Relaxed crystal structures

Ba2FeTeO6 (I4/mmm), relaxed in r2SCAN+U:
{"group": "I4/mmm", "cell": {"a": 5.874, "c": 7.984}, "sites": [["Ba", "4d", 0, 0.5, 0.25], ["Fe", "2a", 0, 0, 0], ["Te", "2b", 0, 0, 0.5], ["O", "4e", 0, 0, 0.2553], ["O", "8h", 0.2675, 0.2675, 0]]}

Ba3Fe2TeO9 (P-3m1), relaxed in r2SCAN+U:
{"group": "P-3m1", "cell": {"a": 5.725, "c": 7.044}, "sites": [["Ba", "1a", 0, 0, 0], ["Ba", "2d", "1/3", "2/3", 0.6693], ["Te", "1b", 0, 0, 0.5], ["Fe", "2d", "1/3", "2/3", 0.1441], ["O", "3e", 0.5, 0, 0], ["O", "6i", 0.1603, 0.8397, 0.3412]]}

BaFe2(AsO4)2 (P1), relaxed in r2SCAN+U:
{"group": "P1", "cell": {"a": 5.037, "b": 5.044, "c": 8.379, "alpha": 72.88, "beta": 73.18, "gamma": 60.11}, "sites": [["Ba", "1a", 0, 0, 0], ["Fe", "1a", 0.1754, 0.1603, 0.4892], ["Fe", "1a", 0.8289, 0.8312, 0.5104], ["As", "1a", 0.4203, 0.4199, 0.7288], ["As", "1a", 0.5791, 0.5706, 0.2708], ["O", "1a", 0.1256, 0.4266, 0.6632], ["O", "1a", 0.226, 0.8582, 0.3377], ["O", "1a", 0.3609, 0.3518, 0.9392], ["O", "1a", 0.4252, 0.772, 0.6566], ["O", "1a", 0.5656, 0.2229, 0.3346], ["O", "1a", 0.6582, 0.6444, 0.0605], ["O", "1a", 0.7664, 0.1271, 0.6579], ["O", "1a", 0.8663, 0.5565, 0.3487]]}

BaFeGe2O6 (C2/c), relaxed in r2SCAN+U:
{"group": "C2/c", "cell": {"a": 10.489, "b": 9.786, "c": 5.525, "beta": 105.55}, "sites": [["Ba", "4e", 0, 0.3049, 0.25], ["Fe", "4e", 0, 0.9074, 0.25], ["Ge", "8f", 0.2774, 0.0938, 0.1839], ["O", "8f", 0.1071, 0.0762, 0.1177], ["O", "8f", 0.3484, 0.2509, 0.2719], ["O", "8f", 0.3476, 0.0129, 0.959]]}
